Relaxed surfaces of MgNi7Ge4O16 (R-3m)

Miller indices refer to the conventional cell with roughly a = 5.8 Å, c = 28.5 Å. A slab's termination, or an adsorbate's site, needn't be the most stable one. Unless it was free, the lattice is the bulk crystal's, which may come from another functional.

A (10-14) slab (12 Ge, 3 Mg, 21 Ni and 48 O atoms, net moment 6 μB), relaxed in r2SCAN with the first 28 atoms held:
84
Lattice="5.8132 0 0 0 11.6339 0 0 0 25.634" pbc="T T F"
Ge 2.907 4.355 11.283
Ge 2.907 10.187 11.272
Ni 0 0.008 12.299
O 1.451 1.461 12.298
O 4.362 1.461 12.298
Ni 0 2.913 12.298
O 1.452 4.368 12.302
O 4.362 4.368 12.302
Mg 0 5.824 12.3
O 1.452 7.281 12.296
O 4.362 7.281 12.296
Ni 0 8.735 12.301
O 1.451 10.188 12.3
O 4.363 10.188 12.3
Ge 2.907 1.461 13.327
Ge 2.907 7.293 13.316
O 2.907 5.832 14.349
O 0 0.004 14.353
O 2.907 0.006 14.355
O 0 2.914 14.355
O 2.907 2.916 14.358
Ni 1.456 4.368 14.357
Ni 4.357 4.368 14.357
O 0 5.818 14.356
O 0 8.721 14.362
O 2.907 8.735 14.355
Ni 1.451 10.185 14.354
Ni 4.363 10.185 14.354
Ge 0 1.304 7.097
Ge 0 7.255 7.1
O 1.458 4.384 8.149
O 4.356 4.384 8.149
O 1.489 1.45 8.158
O 4.324 1.45 8.158
O 1.492 7.287 8.176
O 4.321 7.287 8.176
O 1.456 10.188 8.166
O 4.357 10.188 8.166
Mg 2.907 2.98 8.257
Ni 2.907 5.775 8.266
Ni 2.907 8.793 8.261
Ni 2.907 11.578 8.263
Ge 0 4.387 9.155
Ge 0 10.182 9.188
O 0 0.012 10.231
Ni 1.445 1.468 10.231
Ni 4.369 1.468 10.231
O 0 2.926 10.218
O 0 5.827 10.226
Ni 1.449 7.277 10.231
Ni 4.364 7.277 10.231
O 0 8.729 10.237
O 2.907 0.016 10.254
O 2.907 2.911 10.26
O 2.907 5.823 10.261
O 2.907 8.73 10.253
Ge 0 1.459 15.356
Ge 0 7.261 15.371
Ni 2.907 0.003 16.427
O 1.461 1.462 16.35
O 4.352 1.462 16.35
Ni 2.907 5.815 16.423
O 1.462 7.28 16.357
O 4.351 7.28 16.357
Mg 2.907 8.752 16.435
Ni 2.907 2.919 16.451
O 1.457 4.366 16.458
O 4.356 4.366 16.458
O 1.453 10.188 16.463
O 4.36 10.188 16.463
Ge 0 4.368 17.51
Ge 0 10.192 17.51
O 0 0.117 18.428
O 2.907 0.309 18.376
Ni 1.457 1.463 18.353
Ni 4.356 1.463 18.353
O 2.907 2.627 18.385
O 0 2.811 18.425
O 0 5.928 18.425
O 2.907 6.103 18.373
Ni 1.46 7.265 18.362
Ni 4.353 7.265 18.362
O 2.907 8.401 18.449
O 0 8.624 18.422

A (11-26) slab (20 Ge, 5 Mg, 35 Ni and 80 O atoms, net moment 10 μB), relaxed in r2SCAN:
140
Lattice="10.0688 0 0 3.3563 11.1392 0 0 0 26.716" pbc="T T F"
Ni 6.75 8.6 7.533
O 5.972 1.087 7.663
O 1.736 4.021 7.736
O 6.855 4.155 7.678
O 7.543 6.909 7.737
O 8.341 9.584 7.744
O 3.403 9.628 7.805
O 1.046 1.228 7.948
O 2.699 6.809 7.933
Ni 7.216 2.385 8.283
Ge 11.897 10.121 8.3
Ge 10.298 4.466 8.376
Mg 3.393 5.043 8.403
Ni 4.127 7.862 8.437
Ni 9.146 7.884 8.39
Ni 2.544 2.28 8.459
Ni 4.988 10.684 8.457
Ge 5.088 0.002 8.642
Ge 6.764 5.561 8.645
O 10.055 6.11 8.93
O 3.394 0.473 8.991
O 8.387 0.578 8.987
O 4.152 3.311 9.02
O 9.205 3.267 8.959
O 5.085 6.101 8.959
O 10.865 8.847 8.958
O 5.788 8.899 9.099
Ni 10.087 1.528 9.574
Ni 11.781 7.085 9.577
O 6.683 2.546 10.221
O 8.377 8.118 10.246
O 1.667 2.573 10.3
O 2.495 5.319 10.285
O 7.583 5.348 10.251
O 3.362 8.131 10.306
O 4.194 10.888 10.307
O 9.245 10.868 10.257
Ge 4.989 3.041 10.515
Ge 6.705 8.623 10.626
Ni 4.202 6.326 10.85
Ni 2.522 0.778 10.867
Ni 7.529 0.793 10.858
Mg 8.357 3.544 10.856
Ni 9.224 6.357 10.878
Ni 10.057 9.124 10.879
Ge 3.361 9.635 11.249
Ge 1.69 4.077 11.251
O 4.189 1.781 11.495
O 9.213 1.789 11.483
O 5.032 4.563 11.477
O 10.058 4.574 11.472
O 5.864 7.346 11.51
O 10.896 7.361 11.47
O 6.708 10.145 11.52
O 11.736 10.144 11.482
Ni 5.045 0.019 12.091
Ni 6.714 5.57 12.083
O 1.673 1.027 12.733
O 6.718 1.035 12.744
O 7.552 3.81 12.738
O 3.355 6.597 12.724
O 8.393 6.6 12.745
O 9.234 9.378 12.745
O 2.519 3.81 12.784
O 4.199 9.382 12.789
Ge 10.058 1.521 13.025
Ge 11.739 7.103 13.022
Ni 4.202 4.816 13.334
Mg 3.355 2.039 13.358
Ni 9.229 4.815 13.357
Ni 5.034 7.612 13.357
Ni 5.866 10.401 13.38
Ni 10.909 10.402 13.36
Ge 6.722 2.556 13.693
Ge 8.399 8.115 13.691
O 4.193 0.268 13.933
O 5.868 5.839 13.923
O 9.228 0.268 13.981
O 10.061 3.042 13.973
O 5.038 3.05 13.982
O 10.904 5.84 13.969
O 6.715 8.622 13.991
O 11.744 8.617 13.971
Ni 1.664 4.058 14.625
Ni 3.354 9.647 14.631
O 2.521 2.295 15.22
O 7.565 2.288 15.236
O 3.357 5.071 15.191
O 8.403 5.074 15.235
O 4.204 7.872 15.203
O 9.242 7.859 15.243
O 10.078 10.645 15.245
O 5.036 10.653 15.237
Ge 5.022 0.003 15.466
Ge 6.707 5.584 15.46
Ni 4.185 3.302 15.848
Ni 10.083 6.099 15.833
Ni 10.914 8.861 15.838
Mg 8.423 0.533 15.864
Ni 9.25 3.282 15.859
Ni 5.868 8.89 15.865
Ge 3.363 6.593 16.085
Ge 1.722 1.034 16.201
O 5.043 1.509 16.419
O 5.874 4.334 16.4
O 6.711 7.085 16.408
O 7.574 9.9 16.43
O 10.097 1.53 16.497
O 10.888 4.348 16.459
O 11.761 7.099 16.468
O 12.554 9.867 16.466
Ni 6.681 2.56 17.142
Ni 8.359 8.135 17.136
O 4.287 6.313 17.602
O 2.559 0.762 17.696
O 8.386 3.503 17.732
O 3.316 3.599 17.722
O 7.568 0.818 17.757
O 9.275 6.369 17.759
O 4.985 9.114 17.754
O 10.087 9.108 17.789
Ge 1.622 4.071 18.073
Ge 3.303 9.644 18.073
Ni 4.162 1.791 18.259
Ni 5.073 4.528 18.265
Ni 11 7.329 18.329
Ni 5.938 7.353 18.275
Mg 6.675 10.169 18.314
Ge 9.839 10.751 18.34
Ni 9.57 1.682 18.437
Ge 8.224 5.106 18.387
O 5.659 2.855 18.777
O 7.37 8.403 18.78
O 6.668 5.586 18.928
O 4.975 0.054 18.98
O 1.729 5.627 18.969
O 2.536 8.293 18.979
O 13.274 11.051 19.04
O 10.81 2.983 19.052
Ni 3.335 6.591 19.176

A (10-14) slab (12 Ge, 3 Mg, 21 Ni and 48 O atoms, net moment 4 μB), relaxed in r2SCAN with the first 28 atoms held:
84
Lattice="5.8132 0 0 0 11.6339 0 0 0 25.6417" pbc="T T F"
Ge 2.907 1.461 11.283
Ge 2.907 7.293 11.272
O 0 0.004 12.308
O 2.907 0.006 12.311
O 0 2.914 12.311
O 2.907 2.916 12.313
Ni 1.456 4.368 12.313
Ni 4.357 4.368 12.313
O 0 5.818 12.312
O 2.907 5.832 12.304
O 0 8.721 12.318
O 2.907 8.735 12.31
Ni 1.451 10.185 12.309
Ni 4.363 10.185 12.309
Ge 0 1.458 13.339
Ge 0 7.26 13.35
Ni 2.907 0.006 14.369
O 1.456 1.459 14.368
O 4.357 1.459 14.368
Ni 2.907 2.913 14.366
O 1.456 4.366 14.366
O 4.357 4.366 14.366
Ni 2.907 5.818 14.365
O 1.455 7.272 14.37
O 4.358 7.272 14.37
Mg 2.907 8.729 14.367
O 1.455 10.186 14.364
O 4.358 10.186 14.364
Ge 0 4.383 7.102
Ge 0 10.193 7.109
O 2.907 0.016 8.18
O 0 0.05 8.189
O 0 2.89 8.187
O 2.907 2.906 8.178
O 2.907 5.825 8.189
O 0 5.878 8.174
O 0 8.704 8.188
O 2.907 8.727 8.173
Ni 1.51 1.465 8.271
Ni 4.303 1.465 8.271
Ni 1.513 7.282 8.267
Ni 4.3 7.282 8.267
Ge 2.907 4.359 9.202
Ge 2.907 10.188 9.191
Ni 0 0.001 10.243
Ni 0 2.917 10.246
O 1.452 4.366 10.247
O 4.361 4.366 10.247
Mg 0 5.809 10.246
Ni 0 8.741 10.248
O 1.451 10.188 10.244
O 4.362 10.188 10.244
O 1.446 1.461 10.265
O 4.367 1.461 10.265
O 1.446 7.279 10.263
O 4.368 7.279 10.263
Ge 0 4.375 15.359
Ge 0 10.21 15.362
O 0 0.013 16.38
O 0 2.918 16.352
O 0 5.829 16.359
Ni 1.458 7.272 16.431
Ni 4.355 7.272 16.431
O 0 8.735 16.355
O 2.907 8.703 16.438
Ni 1.458 1.455 16.484
Ni 4.355 1.455 16.484
O 2.907 2.91 16.452
O 2.907 5.815 16.455
O 2.907 11.614 16.521
Ge 2.907 4.37 17.513
Ge 2.907 10.102 17.55
O 1.154 1.597 18.355
O 4.659 1.597 18.355
Ni 0 3.002 18.355
O 1.354 4.402 18.439
O 4.46 4.402 18.439
Ni 0 5.845 18.36
O 1.166 7.264 18.382
O 4.647 7.264 18.382
Ni 0 8.69 18.367
Mg 0 11.539 18.421
O 1.389 10.084 18.477
O 4.424 10.084 18.477

A (10-17) slab (16 Ge, 4 Mg, 28 Ni and 64 O atoms, net moment 9.1 μB), relaxed in r2SCAN with the first 42 atoms held:
112
Lattice="5.8132 0 0 -2.9066 15.1089 0 0 0 27.3904" pbc="T T F"
O 1.451 4.2 11.515
O 4.363 4.2 11.515
O 0 11.749 11.516
O 2.907 11.76 11.505
Ge 2.907 7.276 11.712
Ni 0 2.802 11.911
Ni -1.456 10.353 11.912
Ni 1.456 10.353 11.912
Ge 0 13.419 12.123
O 1.452 1.401 12.302
O 4.362 1.401 12.302
O 0 8.954 12.306
O 2.907 8.956 12.308
Mg 0 0 12.702
O 0 6.153 13.095
O 2.907 6.155 13.097
O -1.455 13.708 13.101
O 1.455 13.708 13.101
Ge 2.907 1.69 13.28
Ni 1.451 4.755 13.492
Ni 4.363 4.755 13.492
Ni 2.907 12.307 13.492
Ge 0 7.833 13.692
O 0 3.349 13.898
O 2.907 3.36 13.887
O -1.456 10.91 13.888
O 1.456 10.91 13.888
Ni 2.907 9.512 14.284
O 0 0.554 14.682
O 2.907 0.565 14.671
O -1.456 8.114 14.681
O 1.456 8.114 14.681
Ge 0 11.19 14.878
Ni 2.907 6.716 15.078
Ni -1.451 14.268 15.078
Ni 1.451 14.268 15.078
Ge 0 2.224 15.289
O 1.455 5.315 15.468
O 4.358 5.315 15.468
O 0 12.87 15.474
O 2.907 12.868 15.472
Mg 2.907 3.914 15.868
O 1.452 2.994 7.48
O 4.361 2.994 7.48
Ni 2.907 4.172 7.514
Ni 2.907 1.593 8.005
O 2.907 7.754 8.285
O 1.694 0.202 8.448
O 4.119 0.202 8.448
Ge 0 3.244 8.472
O 0 7.608 8.451
Ni 1.428 6.432 8.757
Ni 4.385 6.432 8.757
Ni 0 14.015 8.832
O 0 4.964 9.029
O -1.418 12.645 9.126
O 1.418 12.645 9.126
O 2.907 5.066 9.165
Ge 2.907 9.212 9.171
Mg 0 11.346 9.559
O -1.423 9.817 9.835
O 1.423 9.817 9.835
O 0 2.206 9.907
O 2.907 2.275 9.923
Ge 2.907 12.926 10.054
Ni 1.456 0.816 10.295
Ni 4.357 0.816 10.295
Ni 0 8.364 10.274
Ge 2.907 3.902 10.571
O 1.469 6.996 10.704
O 4.344 6.996 10.704
O 2.907 14.565 10.728
O 0 14.547 10.769
Ni 0 5.584 11.102
O 1.47 2.493 16.235
O 4.344 2.493 16.235
O 2.907 10.046 16.292
O 0 10.06 16.262
Ge 0 5.564 16.474
Ni 2.907 1.108 16.67
Ni -1.446 8.611 16.693
Ni 1.446 8.611 16.693
Ge 2.907 11.75 16.82
O 2.907 7.258 17.042
O -1.454 14.824 17.049
O 1.454 14.824 17.049
O 0 7.251 17.053
Ni 0 13.451 17.452
O 0 4.367 17.746
O -1.462 12.029 17.809
O 1.462 12.029 17.809
O 2.907 4.387 17.878
Ge 0 0.027 18.065
Ni 1.407 3.081 18.174
Ni 4.407 3.081 18.174
Ni 0 10.651 18.302
O 0 1.693 18.647
O 2.907 1.736 18.62
Ge 2.907 6.105 18.561
O -1.406 9.214 18.73
O 1.406 9.214 18.73
Mg 0 7.407 19.099
Ge 2.907 9.813 19.35
O 2.907 13.997 19.437
O 0 14.06 19.408
O 1.501 6.353 19.466
O 4.312 6.353 19.466
Ni -1.456 12.672 19.728
Ni 1.456 12.672 19.728
Ge 2.907 0.675 20.093
O 0 11.531 20.053
O 2.907 11.334 20.171

A (10-11) slab (12 Ge, 3 Mg, 21 Ni and 48 O atoms, net moment 6.1 μB), relaxed in r2SCAN with the first 33 atoms held:
84
Lattice="5.8132 0 0 -2.9066 9.6491 0 0 0 28.5748" pbc="T T F"
O 1.451 3.948 11.5
O 4.363 3.948 11.5
O 0 8.783 11.496
O 2.907 8.767 11.497
Ni 0 5.263 12.118
O 0 1.742 12.74
O 2.907 1.757 12.739
O -1.451 6.578 12.736
O 1.451 6.578 12.736
Ge 2.907 9.629 13.051
Ni 1.451 3.069 13.356
Ni 4.363 3.069 13.356
Ni 0 7.892 13.355
Ge 2.907 6.139 13.667
O 0 4.385 13.974
O 2.907 4.384 13.977
O -1.452 9.205 13.979
O 1.452 9.205 13.979
Mg 2.907 0.875 14.597
O 1.455 2.195 15.215
O 4.358 2.195 15.215
O 0 7.016 15.216
O 2.907 7.016 15.219
Ge 0 5.261 15.526
Ni 2.907 3.508 15.839
Ni -1.456 8.33 15.838
Ni 1.456 8.33 15.838
Ge 0 1.771 16.143
O 0 0.009 16.454
O 1.456 4.823 16.457
O 4.357 4.823 16.457
O 0 9.643 16.455
Ni 2.907 6.139 17.075
Ni 2.907 4.487 7.53
O -1.455 5.686 7.718
O 1.455 5.686 7.718
O 2.907 0.911 7.877
O 0 1.101 7.876
Ge 0 8.782 8.006
Ni 1.452 2.104 8.449
Ni 4.361 2.104 8.449
Ni 2.907 6.981 8.403
Ge 0 5.282 8.672
O 0 3.534 8.974
O -1.491 8.3 8.985
O 1.491 8.3 8.985
O 2.907 3.435 9.067
Mg 0 0.009 9.559
O 0 6.147 10.24
O 2.907 6.119 10.232
O 1.449 1.327 10.298
O 4.364 1.327 10.298
Ge 2.907 4.382 10.612
Ni 0 2.629 10.879
Ni -1.448 7.465 10.863
Ni 1.448 7.465 10.863
Ge 2.907 0.888 11.201
O 0 2.632 17.711
O 2.907 2.634 17.729
O -1.459 7.461 17.679
O 1.459 7.461 17.679
Ge 2.907 0.861 17.976
Ni 1.439 3.975 18.335
Ni 4.375 3.975 18.335
Ni 2.907 8.766 18.31
Ge 0 7.065 18.637
O 1.457 0.461 18.906
O 4.357 0.461 18.906
O 2.907 5.245 18.901
O 0 5.296 18.942
Mg 0 1.734 19.646
O 0 7.991 20.127
O 2.907 7.879 20.165
O 1.419 3.095 20.255
O 4.394 3.095 20.255
Ge 2.907 6.084 20.536
Ni -1.456 9.152 20.711
Ni 1.456 9.152 20.711
Ge 2.907 2.387 20.774
Ni 0 4.801 20.883
O 0 0.542 21.246
O 2.907 0.761 21.349
O -1.5 5.71 21.447
O 1.5 5.71 21.447

A (1 0 -1 10) slab (20 Ge, 5 Mg, 35 Ni and 80 O atoms, net moment 10.3 μB), relaxed in r2SCAN:
140
Lattice="5.8132 0 0 0 19.2847 0 0 0 26.7216" pbc="T T F"
Ni 2.907 10.431 7.539
O 1.462 9.221 7.68
O 4.351 9.221 7.68
O 1.504 18.898 7.741
O 4.309 18.898 7.741
O 2.907 14.036 7.76
O 0 13.865 7.904
O 2.907 4.103 8.016
O 0 4.2 7.959
Ge 0 5.993 8.022
Ni 0 17.986 8.313
Mg 2.907 7.878 8.365
Ni 1.443 12.8 8.404
Ni 4.37 12.8 8.404
Ge 2.907 15.634 8.401
Ni 1.449 3.041 8.54
Ni 4.364 3.041 8.54
Ge 0 9.622 8.612
Ge 2.907 19.273 8.654
O 0 11.382 8.907
O 1.402 16.296 8.946
O 4.411 16.296 8.946
O 1.482 6.55 8.961
O 4.331 6.55 8.961
O 2.907 1.778 9.058
O 0 1.866 9.105
O 2.907 11.475 9.074
Ni 2.907 5.225 9.615
Ni 0 14.941 9.564
O 0 8.757 10.182
O 2.907 8.784 10.207
O 1.471 13.613 10.259
O 4.342 13.613 10.259
O 2.907 18.419 10.29
O 0 18.462 10.261
O 1.467 3.948 10.368
O 4.346 3.948 10.368
Ge 0 0.937 10.59
Ge 2.907 10.505 10.621
Ni 1.453 7.43 10.834
Ni 4.36 7.43 10.834
Mg 0 12.292 10.832
Ni 2.907 2.632 10.941
Ni 1.435 17.153 10.863
Ni 4.378 17.153 10.863
Ge 0 4.391 11.247
Ge 2.907 14.045 11.215
O 0 6.159 11.501
O 2.907 6.157 11.51
O 1.435 10.967 11.467
O 4.379 10.967 11.467
O 0 15.803 11.474
O 2.907 15.804 11.452
O 1.453 1.328 11.551
O 4.36 1.328 11.551
Ni 2.907 0.012 12.114
Ni 0 9.625 12.075
O 1.453 8.325 12.706
O 4.36 8.325 12.706
O 0 13.167 12.697
O 2.907 13.151 12.739
O 0 3.532 12.812
O 2.907 3.525 12.807
O 1.451 17.978 12.759
O 4.362 17.978 12.759
Ge 0 14.917 13.033
Ge 2.907 5.288 13.067
Ni 1.443 11.841 13.338
Ni 4.37 11.841 13.338
Ni 1.443 2.204 13.384
Ni 4.37 2.204 13.384
Ni 0 7.023 13.359
Mg 2.907 16.665 13.359
Ge 2.907 8.758 13.656
Ge 0 18.414 13.687
O 0 10.514 13.91
O 2.907 10.522 13.916
O 0 0.879 14.026
O 2.907 0.895 13.982
O 1.453 5.721 14.015
O 4.36 5.721 14.015
O 1.452 15.353 13.961
O 4.362 15.353 13.961
Ni 0 4.421 14.648
Ni 2.907 14.034 14.606
O 0 7.887 15.22
O 2.907 7.888 15.213
O 1.454 12.717 15.171
O 4.359 12.717 15.171
O 0 17.527 15.246
O 1.434 3.078 15.255
O 4.379 3.078 15.255
O 2.907 17.526 15.267
Ge 2.907 0 15.506
Ge 0 9.655 15.475
Ni 2.907 11.417 15.786
Mg 0 1.753 15.889
Ni 1.453 6.616 15.888
Ni 4.36 6.616 15.888
Ni 1.435 16.178 15.857
Ni 4.378 16.178 15.857
Ge 2.907 3.541 16.101
Ge 0 13.107 16.131
O 1.467 10.097 16.354
O 4.346 10.097 16.354
O 2.907 14.912 16.429
O 1.472 0.433 16.462
O 4.342 0.433 16.462
O 0 5.288 16.54
O 2.907 5.262 16.515
O 0 14.869 16.455
Ni 2.907 8.82 17.108
Ni 0 18.388 17.156
O 2.907 2.57 17.648
O 0 12.182 17.618
O 2.907 12.271 17.67
O 0 2.663 17.815
O 1.483 7.494 17.761
O 4.331 7.494 17.761
O 1.404 17.037 17.771
O 4.41 17.037 17.771
Ge 0 4.422 18.11
Ge 2.907 14.063 18.066
Ni 1.449 11.006 18.182
Ni 4.364 11.006 18.182
Ni 1.444 1.245 18.317
Ni 4.369 1.245 18.317
Ge 2.907 17.695 18.325
Mg 2.907 6.167 18.357
Ni 0 15.354 18.398
Ge 0 8.054 18.699
O 2.907 9.943 18.706
O 0 0.179 18.816
O 0 9.846 18.765
O 2.907 0.009 18.962
O 1.462 4.824 19.042
O 4.352 4.824 19.042
O 1.503 14.442 18.976
O 4.31 14.442 18.976
Ni 2.907 3.614 19.183

A (11-20) slab (16 Ge, 4 Mg, 28 Ni and 64 O atoms, net moment 8 μB), relaxed in r2SCAN:
112
Lattice="10.0688 0 0 3.3563 9.5021 0 0 0 25.9517" pbc="T T F"
O 4.409 1.595 7.164
Ni 6.006 2.622 7.237
O 7.693 3.467 7.171
O 5.724 6.044 7.176
Ni 7.414 6.878 7.239
O 9.016 7.901 7.164
Mg 5.035 0 8.099
O 1.694 1.219 8.549
O 11.733 8.282 8.548
O 6.688 1.179 8.553
Ni 3.447 2.359 8.58
O 10.158 3.656 8.632
Ge 8.436 4.078 8.584
Ge 4.983 5.424 8.588
O 3.261 5.846 8.638
Ni 9.979 7.138 8.569
O 6.74 8.323 8.554
O 5.041 3.634 8.672
O 8.384 5.869 8.672
Ni 11.74 4.753 8.777
Ge 5.258 9.084 8.95
Ge 8.167 0.415 8.953
Ni 10.911 2.405 9.982
Ni 2.513 7.1 9.986
O 4.182 1.18 10.059
O 9.246 1.191 10.066
Ni 5.849 2.382 10.065
O 2.533 3.521 10.063
O 7.561 3.521 10.095
O 5.865 5.98 10.096
O 10.893 5.979 10.065
Ni 7.578 7.119 10.065
O 4.181 8.31 10.066
O 9.248 8.316 10.059
Ge 3.38 0.635 11.531
O 1.676 1.177 11.491
O 6.724 1.159 11.51
Ni 8.395 2.406 11.534
O 5.045 3.556 11.539
O 10.088 3.563 11.505
Ge 3.369 4.155 11.511
Ni 6.712 4.751 11.491
Ge 10.055 5.345 11.513
O 3.338 5.938 11.506
O 8.379 5.944 11.538
Ni 5.03 7.095 11.534
O 6.702 8.341 11.511
O 11.751 8.325 11.492
Ge 10.046 8.866 11.531
Mg 0.001 0 11.568
O 4.21 1.206 12.988
O 9.244 1.206 12.963
Ni 0.859 2.388 12.962
Ni 5.893 2.388 12.99
O 2.523 3.566 12.967
O 7.557 3.566 12.985
O 5.867 5.935 12.984
O 10.902 5.935 12.967
Ni 7.532 7.113 12.99
Ni 12.567 7.113 12.962
O 4.182 8.295 12.963
O 9.216 8.295 12.988
Mg 5.036 0 14.384
Ge 8.414 0.635 14.421
O 1.69 1.159 14.441
Ni 3.361 2.406 14.417
O 5.053 3.563 14.447
O 10.079 3.556 14.413
Ge 8.403 4.155 14.44
Ge 5.021 5.345 14.439
O 3.345 5.944 14.414
O 8.372 5.938 14.445
Ni 10.065 7.095 14.418
O 11.737 8.341 14.441
Ge 5.012 8.866 14.421
O 6.71 1.177 14.46
Ni 1.678 4.751 14.461
O 6.717 8.325 14.46
O 4.212 1.191 15.885
O 9.216 1.18 15.893
Ni 10.883 2.382 15.887
O 2.527 3.521 15.857
O 7.568 3.521 15.889
O 5.859 5.979 15.887
O 10.899 5.98 15.855
Ni 2.544 7.119 15.887
O 4.214 8.316 15.893
O 9.215 8.31 15.886
Ni 5.877 2.405 15.969
Ni 7.548 7.1 15.966
Ge 3.133 0.415 16.998
Ge 10.292 9.084 17.002
Ni 6.706 4.753 17.175
O 10.075 3.634 17.28
O 5.124 3.656 17.32
O 8.296 5.846 17.314
O 3.35 5.869 17.28
O 1.654 1.179 17.398
O 6.728 1.219 17.403
Ni 8.482 2.359 17.372
Ge 3.402 4.078 17.367
Ge 10.017 5.424 17.364
Ni 4.945 7.138 17.383
O 6.698 8.282 17.404
O 11.774 8.323 17.398
Mg 0.001 0 17.853
Ni 0.971 2.622 18.714
Ni 12.448 6.878 18.712
O 9.443 1.595 18.788
O 2.658 3.467 18.781
O 10.759 6.044 18.776
O 3.981 7.901 18.788

A (10-11) slab (24 Ge, 6 Mg, 42 Ni and 96 O atoms, net moment 12 μB), relaxed in r2SCAN:
168
Lattice="10.0774 0 0 3.3534 11.1323 0 0 0 29.193" pbc="T T F"
Ni 6.719 7.081 7.517
O 6.853 2.638 7.662
O 7.518 5.386 7.745
O 8.322 8.049 7.747
O 9.302 10.695 7.661
O 1.742 2.517 7.774
O 3.384 8.084 7.787
O 2.77 5.228 7.903
O 4.46 10.809 7.898
Ni 7.168 0.875 8.274
Ni 2.565 0.752 8.448
Ge 10.295 2.956 8.385
Ni 3.399 3.524 8.448
Ni 9.115 6.355 8.389
Ge 11.943 8.565 8.393
Ni 4.154 6.308 8.451
Ni 5.011 9.146 8.451
Ge 6.756 4.026 8.647
Ge 8.438 9.604 8.647
O 10.049 4.598 8.934
O 10.86 7.311 8.941
O 4.164 1.782 9.029
O 9.201 1.756 8.963
O 5.093 4.567 9.025
O 6.757 10.078 9.024
O 11.73 10.172 8.972
O 5.789 7.362 9.113
Mg 0.031 0.006 9.533
Mg 1.726 5.539 9.555
O 6.682 1.025 10.219
O 1.676 1.024 10.295
O 2.504 3.784 10.296
O 7.582 3.814 10.261
O 3.354 6.597 10.305
O 8.372 6.582 10.251
O 9.247 9.33 10.261
O 4.187 9.35 10.304
Ge 4.987 1.534 10.539
Ge 6.701 7.087 10.639
Ni 8.364 2.02 10.838
Ni 10.884 10.403 10.844
Ni 4.207 4.795 10.88
Ni 9.226 4.817 10.872
Ni 10.055 7.582 10.876
Ni 5.885 10.379 10.879
Ge 1.711 2.516 11.24
Ge 3.382 8.093 11.251
O 9.231 0.257 11.447
O 4.197 0.251 11.515
O 5.037 3.039 11.516
O 10.082 3.034 11.458
O 5.868 5.813 11.538
O 10.914 5.818 11.451
O 6.711 8.609 11.536
O 11.754 8.603 11.456
Ni 6.718 4.038 12.105
Ni 8.399 9.622 12.1
O 7.557 2.272 12.713
O 3.347 5.061 12.743
O 8.394 5.065 12.725
O 9.228 7.838 12.728
O 5.021 10.632 12.742
O 10.073 10.632 12.716
O 2.535 2.273 12.783
O 4.214 7.836 12.787
Ge 10.05 0.013 13.009
Ge 11.731 5.568 13.019
Ni 9.225 3.287 13.333
Ni 10.903 8.863 13.33
Ni 3.363 0.5 13.37
Ni 4.207 3.292 13.374
Ni 5.033 6.057 13.392
Ni 5.877 8.868 13.388
Ge 6.713 1.016 13.654
Ge 8.391 6.576 13.671
O 11.747 7.088 13.943
O 12.586 9.868 13.942
O 5.039 1.518 13.994
O 10.069 1.522 13.951
O 5.883 4.296 13.984
O 10.904 4.301 13.951
O 6.714 7.084 13.997
O 7.556 9.869 13.972
Mg 1.677 2.531 14.597
Mg 3.353 8.097 14.597
O 2.527 0.76 15.243
O 7.549 0.766 15.208
O 3.362 3.539 15.244
O 8.392 3.543 15.2
O 9.227 6.324 15.219
O 5.037 9.105 15.25
O 10.069 9.11 15.196
O 4.198 6.326 15.251
Ge 6.716 4.045 15.539
Ge 8.391 9.618 15.521
Ni 9.223 1.769 15.82
Ni 10.067 4.561 15.823
Ni 10.906 7.325 15.803
Ni 11.751 10.138 15.799
Ni 4.205 1.774 15.862
Ni 5.88 7.331 15.864
Ge 3.38 5.048 16.185
Ge 5.053 10.625 16.175
O 10.896 2.788 16.413
O 12.569 8.357 16.406
O 0.007 0 16.451
O 5.874 2.789 16.481
O 1.685 5.562 16.451
O 6.71 5.561 16.478
O 7.556 8.356 16.466
O 8.39 11.128 16.468
Ni 6.714 1.024 17.087
Ni 8.385 6.571 17.091
O 10.917 10.382 17.65
O 3.348 2.027 17.738
O 8.395 2.021 17.677
O 4.2 4.804 17.747
O 9.234 4.81 17.678
O 5.029 7.592 17.738
O 10.072 7.582 17.651
O 5.871 10.376 17.743
Ge 3.323 8.101 17.943
Ge 1.642 2.546 17.955
Ni 4.205 0.243 18.323
Ni 9.224 0.264 18.315
Ni 10.899 5.817 18.315
Ni 6.729 8.612 18.319
Ni 5.067 3.041 18.357
Ni 5.899 5.792 18.351
Ge 10.082 9.107 18.544
Ge 8.442 3.527 18.652
O 5.849 1.246 18.935
O 0.851 1.277 18.9
O 1.678 4.038 18.9
O 2.52 6.843 18.889
O 7.537 6.864 18.934
O 3.355 9.596 18.89
O 8.414 9.61 18.942
O 6.748 4.037 18.976
Mg 4.982 10.652 19.639
Mg 3.323 5.058 19.659
O 11.007 8.828 20.056
O 8.338 0.494 20.168
O 4.226 3.306 20.231
O 9.267 3.279 20.161
O 5.049 6.028 20.223
O 10.027 6.115 20.169
O 3.383 0.459 20.263
O 5.925 8.885 20.257
Ge 6.672 1.031 20.549
Ge 8.345 6.591 20.548
Ni 10.03 1.539 20.745
Ni 10.863 4.309 20.744
Ge 3.134 2.103 20.803
Ni 11.762 7.048 20.756
Ge 4.829 7.638 20.788
Ni 7.687 9.832 20.812
Ni 12.621 9.892 20.757
Ni 6.272 4.181 20.924
O 2.242 5.389 21.295
O 3.932 10.965 21.29
O 1.612 2.543 21.419
O 3.317 8.113 21.413
O 6.575 2.42 21.532
O 7.485 5.494 21.532
O 8.465 8.136 21.455
O 9.274 10.809 21.458
Ni 10.081 9.104 21.648
